Relaxed structures from a DFT study of these cases:
- the sublimation ZnCl2(s) → ZnCl2(g); layered structure, 2 formula units per primitive cell
- the sublimation 2 ZnCl2(s) → Zn2Cl4(g); layered structure, 2 formula units per primitive cell
- gaseous ZnCl2 in the saturated vapor over solid ZnCl2; layered structure, 2 formula units per primitive cell
- gaseous Zn2Cl4 in the saturated vapor over solid ZnCl2; layered structure, 2 formula units per primitive cell
- gaseous Zn2Cl4, the dimer of ZnCl2; 2 formula units per primitive cell

They can include metastable forms, forms that only their symmetry keeps from distorting, and reference structures, such as a clean host or a free molecule. Many lattices were held, and may come from another functional.

The crystal (ZnCl2), relaxed in rev-vdW-DF2 with the lattice free:
{"group": "P4_2/nmc", "origin": 2, "cell": {"a": 3.681, "c": 10.7}, "sites": [["Cl", "4d", 0.25, 0.25, 0.3779], ["Zn", "2b", 0.25, 0.75, 0.75]]}
